Relaxed structures from a DFT study of the reaction AlCl3 → AlCl2* + Cl* (dissociative adsorption) on bare Ru(0001)

They can include metastable forms and reference structures, such as a clean host or a free molecule. Learned potentials proposed many of the starting structures, and made any amorphous part.

A slab (AlCl3Ru64), relaxed in r2SCAN+rVV10 with the first 32 atoms held:
68
Lattice="10.788 0 0 -5.394 9.3427 0 0 0 22.5" pbc="T T F"
Ru 0 1.557 6
Ru 2.697 1.557 6
Ru 5.394 1.557 6
Ru 8.091 1.557 6
Ru -1.348 3.893 6
Ru 1.349 3.893 6
Ru 4.046 3.893 6
Ru 6.743 3.893 6
Ru -2.697 6.229 6
Ru 0 6.229 6
Ru 2.697 6.229 6
Ru 5.394 6.229 6
Ru -4.045 8.564 6
Ru -1.348 8.564 6
Ru 1.349 8.564 6
Ru 4.046 8.564 6
Ru 1.349 0.779 8.126
Ru 4.045 0.779 8.126
Ru 6.743 0.779 8.126
Ru 9.44 0.779 8.126
Ru 0 3.114 8.126
Ru 2.697 3.114 8.126
Ru 5.394 3.114 8.126
Ru 8.091 3.114 8.126
Ru -1.348 5.45 8.126
Ru 1.349 5.45 8.126
Ru 4.046 5.45 8.126
Ru 6.743 5.45 8.126
Ru -2.697 7.786 8.126
Ru 0 7.786 8.126
Ru 2.697 7.786 8.126
Ru 5.394 7.786 8.126
Ru 5.392 1.558 10.241
Ru 4.043 3.894 10.241
Ru 6.741 3.894 10.241
Ru -0.003 1.56 10.256
Ru 2.699 1.56 10.263
Ru 8.084 1.561 10.262
Ru -1.343 3.893 10.25
Ru 1.338 3.894 10.25
Ru -2.695 6.237 10.251
Ru -0.003 6.23 10.305
Ru 2.69 6.236 10.25
Ru 5.391 6.225 10.263
Ru -4.046 8.564 10.255
Ru -1.355 8.559 10.251
Ru 1.351 8.559 10.25
Ru 4.042 8.565 10.256
Ru 1.352 0.786 12.298
Ru 4.022 0.796 12.288
Ru 6.759 0.796 12.288
Ru 9.429 0.784 12.298
Ru -0.002 3.07 12.296
Ru 2.697 3.091 12.288
Ru 5.392 3.116 12.297
Ru 8.083 3.091 12.288
Ru 4.065 5.462 12.288
Ru 6.716 5.461 12.288
Ru -2.739 7.81 12.297
Ru 2.734 7.81 12.296
Ru 5.39 7.779 12.298
Ru -1.441 5.4 12.374
Ru 1.434 5.4 12.374
Ru -0.003 7.891 12.374
Al -0.002 6.23 14.325
Cl -1.813 5.184 14.939
Cl 1.808 5.184 14.938
Cl -0.002 8.321 14.94

A slab (AlCl3Ru64), relaxed in r2SCAN+rVV10 with the first 32 atoms held:
68
Lattice="10.788 0 0 -5.394 9.3427 0 0 0 22.5" pbc="T T F"
Ru 0 1.557 6
Ru 2.697 1.557 6
Ru 5.394 1.557 6
Ru 8.091 1.557 6
Ru -1.348 3.893 6
Ru 1.349 3.893 6
Ru 4.046 3.893 6
Ru 6.743 3.893 6
Ru -2.697 6.229 6
Ru 0 6.229 6
Ru 2.697 6.229 6
Ru 5.394 6.229 6
Ru -4.045 8.564 6
Ru -1.348 8.564 6
Ru 1.349 8.564 6
Ru 4.046 8.564 6
Ru 1.349 0.779 8.126
Ru 4.045 0.779 8.126
Ru 6.743 0.779 8.126
Ru 9.44 0.779 8.126
Ru 0 3.114 8.126
Ru 2.697 3.114 8.126
Ru 5.394 3.114 8.126
Ru 8.091 3.114 8.126
Ru -1.348 5.45 8.126
Ru 1.349 5.45 8.126
Ru 4.046 5.45 8.126
Ru 6.743 5.45 8.126
Ru -2.697 7.786 8.126
Ru 0 7.786 8.126
Ru 2.697 7.786 8.126
Ru 5.394 7.786 8.126
Ru 2.695 1.551 10.219
Ru 1.349 3.895 10.25
Ru 4.043 3.895 10.25
Ru -0.004 6.236 10.248
Ru 5.395 6.236 10.247
Ru -0.001 1.562 10.259
Ru 5.391 1.563 10.259
Ru 8.089 1.563 10.253
Ru -1.351 3.894 10.251
Ru 6.741 3.894 10.252
Ru -2.699 6.225 10.271
Ru 2.695 6.228 10.268
Ru -4.052 8.565 10.261
Ru -1.347 8.564 10.261
Ru 1.35 8.566 10.256
Ru 4.04 8.567 10.256
Ru 1.346 0.792 12.3
Ru 4.041 0.793 12.3
Ru 6.742 0.787 12.304
Ru 9.431 0.788 12.304
Ru -0.007 3.089 12.302
Ru 2.694 3.095 12.299
Ru 5.396 3.089 12.302
Ru 8.087 3.118 12.305
Ru -1.374 5.459 12.297
Ru 1.311 5.461 12.338
Ru 4.076 5.461 12.337
Ru 6.761 5.46 12.298
Ru -2.7 7.788 12.3
Ru -0.023 7.817 12.297
Ru 2.693 7.828 12.294
Ru 5.411 7.817 12.297
Al 2.706 4.12 14.564
Cl 0.989 5.597 14.778
Cl 4.405 5.616 14.777
Cl 2.718 2.894 16.275

A slab (AlCl3Ru64), relaxed in r2SCAN+rVV10 with the first 32 atoms held:
68
Lattice="10.788 0 0 -5.394 9.3427 0 0 0 22.5" pbc="T T F"
Ru 0 1.557 6
Ru 2.697 1.557 6
Ru 5.394 1.557 6
Ru 8.091 1.557 6
Ru -1.348 3.893 6
Ru 1.349 3.893 6
Ru 4.046 3.893 6
Ru 6.743 3.893 6
Ru -2.697 6.229 6
Ru 0 6.229 6
Ru 2.697 6.229 6
Ru 5.394 6.229 6
Ru -4.045 8.564 6
Ru -1.348 8.564 6
Ru 1.349 8.564 6
Ru 4.046 8.564 6
Ru 1.349 0.779 8.126
Ru 4.045 0.779 8.126
Ru 6.743 0.779 8.126
Ru 9.44 0.779 8.126
Ru 0 3.114 8.126
Ru 2.697 3.114 8.126
Ru 5.394 3.114 8.126
Ru 8.091 3.114 8.126
Ru -1.348 5.45 8.126
Ru 1.349 5.45 8.126
Ru 4.046 5.45 8.126
Ru 6.743 5.45 8.126
Ru -2.697 7.786 8.126
Ru 0 7.786 8.126
Ru 2.697 7.786 8.126
Ru 5.394 7.786 8.126
Ru 1.348 3.899 10.231
Ru 2.692 6.234 10.236
Ru -1.36 8.568 10.23
Ru 1.355 8.564 10.234
Ru -0.008 1.549 10.255
Ru 2.696 1.558 10.251
Ru 5.387 1.562 10.253
Ru 8.09 1.567 10.262
Ru -1.359 3.897 10.264
Ru 4.05 3.898 10.255
Ru 6.743 3.89 10.258
Ru -2.699 6.235 10.262
Ru 0.002 6.228 10.262
Ru 5.393 6.231 10.264
Ru -4.051 8.559 10.263
Ru 4.053 8.57 10.26
Ru 1.349 0.78 12.318
Ru 4.076 0.756 12.299
Ru 6.733 0.771 12.301
Ru 9.397 0.765 12.302
Ru 0.007 3.097 12.301
Ru 2.687 3.123 12.317
Ru 5.405 3.119 12.301
Ru 8.066 3.091 12.302
Ru 1.387 5.459 12.306
Ru 4.037 5.459 12.301
Ru 6.712 5.46 12.299
Ru -2.701 7.797 12.297
Ru -0.013 7.846 12.301
Ru 2.697 7.79 12.309
Ru 5.384 7.77 12.303
Ru -1.372 5.446 12.352
Cl 1.351 2.317 14.237
Al 0.392 6.526 14.395
Cl -1.488 5.336 14.833
Cl 1.265 7.017 16.241

A slab (AlCl3Ru64), relaxed in r2SCAN+rVV10 with the first 32 atoms held:
68
Lattice="10.788 0 0 -5.394 9.3427 0 0 0 22.5" pbc="T T F"
Ru 0 1.557 6
Ru 2.697 1.557 6
Ru 5.394 1.557 6
Ru 8.091 1.557 6
Ru -1.348 3.893 6
Ru 1.348 3.893 6
Ru 4.045 3.893 6
Ru 6.743 3.893 6
Ru -2.697 6.228 6
Ru 0 6.228 6
Ru 2.697 6.228 6
Ru 5.394 6.228 6
Ru -4.045 8.564 6
Ru -1.348 8.564 6
Ru 1.348 8.564 6
Ru 4.045 8.564 6
Ru 1.348 0.779 8.126
Ru 4.045 0.779 8.126
Ru 6.743 0.779 8.126
Ru 9.44 0.779 8.126
Ru 0 3.114 8.126
Ru 2.697 3.114 8.126
Ru 5.394 3.114 8.126
Ru 8.091 3.114 8.126
Ru -1.348 5.45 8.126
Ru 1.348 5.45 8.126
Ru 4.045 5.45 8.126
Ru 6.743 5.45 8.126
Ru -2.697 7.786 8.126
Ru 0 7.786 8.126
Ru 2.697 7.786 8.126
Ru 5.394 7.786 8.126
Ru 2.69 1.552 10.249
Ru 4.042 3.894 10.249
Ru -0.01 6.229 10.248
Ru 2.695 6.227 10.249
Ru 5.398 6.234 10.218
Ru -0.005 1.561 10.256
Ru 5.392 1.558 10.252
Ru 8.085 1.556 10.253
Ru -1.349 3.891 10.256
Ru 1.348 3.895 10.268
Ru 6.736 3.893 10.259
Ru -2.695 6.228 10.261
Ru -4.049 8.57 10.261
Ru -1.347 8.568 10.272
Ru 1.346 8.566 10.252
Ru 4.04 8.563 10.26
Ru 1.33 0.75 12.297
Ru 4.045 0.757 12.297
Ru 6.738 0.781 12.305
Ru 9.428 0.782 12.305
Ru -0.039 3.096 12.294
Ru 2.702 3.083 12.336
Ru 5.417 3.125 12.302
Ru 8.084 3.109 12.304
Ru 6.728 5.448 12.3
Ru -1.388 5.454 12.297
Ru 1.32 5.477 12.337
Ru 4.062 5.464 12.298
Ru -2.7 7.788 12.301
Ru -0.022 7.802 12.297
Ru 2.715 7.804 12.302
Ru 5.382 7.78 12.3
Al 3.188 4.954 14.569
Cl 2.743 2.734 14.779
Cl 1.05 5.699 14.78
Cl 4.255 5.561 16.28

A slab (AlCl3Ru64), relaxed in r2SCAN+rVV10 with the first 32 atoms held:
68
Lattice="10.788 0 0 -5.394 9.3427 0 0 0 22.5" pbc="T T F"
Ru 0 1.557 6
Ru 2.697 1.557 6
Ru 5.394 1.557 6
Ru 8.091 1.557 6
Ru -1.348 3.893 6
Ru 1.349 3.893 6
Ru 4.046 3.893 6
Ru 6.743 3.893 6
Ru -2.697 6.229 6
Ru 0 6.229 6
Ru 2.697 6.229 6
Ru 5.394 6.229 6
Ru -4.045 8.564 6
Ru -1.348 8.564 6
Ru 1.349 8.564 6
Ru 4.046 8.564 6
Ru 1.349 0.779 8.126
Ru 4.045 0.779 8.126
Ru 6.743 0.779 8.126
Ru 9.44 0.779 8.126
Ru 0 3.114 8.126
Ru 2.697 3.114 8.126
Ru 5.394 3.114 8.126
Ru 8.091 3.114 8.126
Ru -1.348 5.45 8.126
Ru 1.349 5.45 8.126
Ru 4.046 5.45 8.126
Ru 6.743 5.45 8.126
Ru -2.697 7.786 8.126
Ru 0 7.786 8.126
Ru 2.697 7.786 8.126
Ru 5.394 7.786 8.126
Ru 0.001 1.559 10.235
Ru 2.688 1.553 10.235
Ru -1.347 3.89 10.231
Ru 4.05 3.901 10.231
Ru 5.397 1.561 10.252
Ru 8.088 1.551 10.255
Ru 1.343 3.891 10.262
Ru 6.738 3.894 10.252
Ru -2.705 6.239 10.256
Ru 0.004 6.235 10.264
Ru 2.699 6.227 10.262
Ru 5.387 6.237 10.264
Ru -4.048 8.554 10.26
Ru -1.345 8.559 10.26
Ru 1.341 8.565 10.258
Ru 4.042 8.564 10.264
Ru 1.344 0.779 12.309
Ru 4.036 0.789 12.299
Ru 6.733 0.768 12.301
Ru 9.443 0.784 12.3
Ru -0.016 3.075 12.305
Ru 2.749 3.095 12.301
Ru 5.353 3.098 12.298
Ru 8.095 3.117 12.318
Ru 4.051 5.45 12.297
Ru 6.736 5.45 12.319
Ru -1.376 5.454 12.302
Ru -2.694 7.83 12.302
Ru -0.015 7.819 12.301
Ru 2.713 7.807 12.299
Ru 5.379 7.8 12.304
Ru 1.35 5.473 12.352
Cl 8.072 4.682 14.237
Al 1.395 3.393 14.397
Cl 1.317 5.614 14.835
Cl 1.381 2.386 16.239

A slab (AlCl3Ru64), relaxed in r2SCAN+rVV10 with the first 32 atoms held:
68
Lattice="10.788 0 0 -5.394 9.3427 0 0 0 22.5" pbc="T T F"
Ru 0 1.557 6
Ru 2.697 1.557 6
Ru 5.394 1.557 6
Ru 8.091 1.557 6
Ru -1.348 3.893 6
Ru 1.349 3.893 6
Ru 4.046 3.893 6
Ru 6.743 3.893 6
Ru -2.697 6.229 6
Ru 0 6.229 6
Ru 2.697 6.229 6
Ru 5.394 6.229 6
Ru -4.045 8.564 6
Ru -1.348 8.564 6
Ru 1.349 8.564 6
Ru 4.046 8.564 6
Ru 1.349 0.779 8.126
Ru 4.045 0.779 8.126
Ru 6.743 0.779 8.126
Ru 9.44 0.779 8.126
Ru 0 3.114 8.126
Ru 2.697 3.114 8.126
Ru 5.394 3.114 8.126
Ru 8.091 3.114 8.126
Ru -1.348 5.45 8.126
Ru 1.349 5.45 8.126
Ru 4.046 5.45 8.126
Ru 6.743 5.45 8.126
Ru -2.697 7.786 8.126
Ru 0 7.786 8.126
Ru 2.697 7.786 8.126
Ru 5.394 7.786 8.126
Ru 4.041 3.89 10.249
Ru -2.7 6.229 10.236
Ru -1.361 8.572 10.23
Ru 1.344 8.562 10.245
Ru 4.053 8.569 10.225
Ru -0.001 1.565 10.266
Ru 2.693 1.565 10.262
Ru 5.39 1.56 10.26
Ru 8.091 1.558 10.256
Ru -1.347 3.891 10.254
Ru 1.347 3.886 10.254
Ru 6.732 3.89 10.258
Ru 0.001 6.227 10.259
Ru 2.693 6.228 10.257
Ru 5.384 6.221 10.264
Ru -4.045 8.572 10.254
Ru 1.341 0.796 12.301
Ru 4.05 0.783 12.299
Ru 6.738 0.774 12.313
Ru 9.428 0.777 12.3
Ru -0.008 3.081 12.3
Ru 2.704 3.089 12.304
Ru 5.38 3.107 12.303
Ru 8.087 3.075 12.293
Ru 1.35 5.427 12.345
Ru 6.726 5.443 12.325
Ru -1.375 5.461 12.312
Ru 4.052 5.453 12.301
Ru -2.695 7.788 12.323
Ru -0.002 7.827 12.294
Ru 2.731 7.808 12.305
Ru 5.349 7.802 12.287
Cl -2.742 6.22 14.238
Al 1.36 7.44 14.404
Cl 1.317 5.22 14.836
Cl 1.348 8.45 16.244

A slab (AlCl3Ru64), relaxed in r2SCAN+rVV10 with the first 32 atoms held:
68
Lattice="10.788 0 0 -5.394 9.3427 0 0 0 22.5" pbc="T T F"
Ru 0 1.557 6
Ru 2.697 1.557 6
Ru 5.394 1.557 6
Ru 8.091 1.557 6
Ru -1.348 3.893 6
Ru 1.349 3.893 6
Ru 4.046 3.893 6
Ru 6.743 3.893 6
Ru -2.697 6.229 6
Ru 0 6.229 6
Ru 2.697 6.229 6
Ru 5.394 6.229 6
Ru -4.045 8.564 6
Ru -1.348 8.564 6
Ru 1.349 8.564 6
Ru 4.046 8.564 6
Ru 1.349 0.779 8.126
Ru 4.045 0.779 8.126
Ru 6.743 0.779 8.126
Ru 9.44 0.779 8.126
Ru 0 3.114 8.126
Ru 2.697 3.114 8.126
Ru 5.394 3.114 8.126
Ru 8.091 3.114 8.126
Ru -1.348 5.45 8.126
Ru 1.349 5.45 8.126
Ru 4.046 5.45 8.126
Ru 6.743 5.45 8.126
Ru -2.697 7.786 8.126
Ru 0 7.786 8.126
Ru 2.697 7.786 8.126
Ru 5.394 7.786 8.126
Ru 0.002 1.553 10.235
Ru -1.352 3.901 10.241
Ru -0.013 6.229 10.238
Ru 2.706 6.231 10.236
Ru 1.348 8.565 10.229
Ru 2.692 1.556 10.26
Ru 5.394 1.566 10.254
Ru 8.086 1.564 10.257
Ru 1.344 3.897 10.265
Ru 4.046 3.897 10.261
Ru 6.734 3.895 10.257
Ru -2.708 6.235 10.256
Ru 5.398 6.232 10.259
Ru -4.047 8.559 10.264
Ru -1.353 8.565 10.264
Ru 4.046 8.56 10.258
Ru 1.333 0.76 12.298
Ru 4.014 0.768 12.288
Ru 6.74 0.792 12.324
Ru 9.473 0.81 12.292
Ru -0.049 3.086 12.31
Ru 2.719 3.103 12.348
Ru 5.417 3.138 12.296
Ru 8.101 3.125 12.3
Ru -1.357 5.446 12.303
Ru 6.738 5.448 12.309
Ru 1.353 5.463 12.293
Ru 4.057 5.468 12.296
Ru -2.711 7.789 12.304
Ru 0.007 7.774 12.324
Ru 2.688 7.775 12.328
Ru 5.402 7.785 12.304
Cl 1.343 8.604 14.233
Al 1.024 4.096 14.384
Cl 2.917 2.925 14.827
Cl 0.196 4.666 16.229

A slab (AlCl3Ru64), relaxed in r2SCAN+rVV10 with the first 32 atoms held:
68
Lattice="10.788 0 0 -5.394 9.3427 0 0 0 22.5" pbc="T T F"
Ru 0 1.557 6
Ru 2.697 1.557 6
Ru 5.394 1.557 6
Ru 8.091 1.557 6
Ru -1.348 3.893 6
Ru 1.348 3.893 6
Ru 4.045 3.893 6
Ru 6.743 3.893 6
Ru -2.697 6.228 6
Ru 0 6.228 6
Ru 2.697 6.228 6
Ru 5.394 6.228 6
Ru -4.045 8.564 6
Ru -1.348 8.564 6
Ru 1.348 8.564 6
Ru 4.045 8.564 6
Ru 1.348 0.779 8.126
Ru 4.045 0.779 8.126
Ru 6.743 0.779 8.126
Ru 9.44 0.779 8.126
Ru 0 3.114 8.126
Ru 2.697 3.114 8.126
Ru 5.394 3.114 8.126
Ru 8.091 3.114 8.126
Ru -1.348 5.45 8.126
Ru 1.348 5.45 8.126
Ru 4.045 5.45 8.126
Ru 6.743 5.45 8.126
Ru -2.697 7.786 8.126
Ru 0 7.786 8.126
Ru 2.697 7.786 8.126
Ru 5.394 7.786 8.126
Ru -0.003 1.548 10.243
Ru 2.695 1.556 10.231
Ru 5.397 1.555 10.249
Ru -1.354 3.907 10.228
Ru 2.708 6.229 10.243
Ru 1.351 8.57 10.238
Ru 8.089 1.555 10.25
Ru 1.353 3.894 10.289
Ru 4.03 3.903 10.264
Ru 6.735 3.895 10.251
Ru -2.702 6.233 10.256
Ru -0.012 6.223 10.251
Ru 5.389 6.231 10.261
Ru -4.053 8.556 10.265
Ru -1.355 8.566 10.254
Ru 4.05 8.565 10.25
Ru 1.331 0.773 12.329
Ru 4.05 0.781 12.299
Ru 6.754 0.817 12.287
Ru 9.43 0.791 12.292
Ru -0.081 3.085 12.299
Ru 5.416 3.136 12.29
Ru 8.089 3.114 12.296
Ru -1.388 5.426 12.306
Ru 4.084 5.442 12.31
Ru 6.736 5.448 12.302
Ru -2.71 7.745 12.291
Ru -0.002 7.787 12.297
Ru 2.702 7.804 12.309
Ru 5.392 7.776 12.298
Ru 2.726 3.093 12.397
Ru 1.354 5.51 12.37
Cl 1.343 7.124 14.237
Cl 2.813 1.413 14.273
Al 1.055 3.873 14.282
Cl 1.172 3.993 16.362
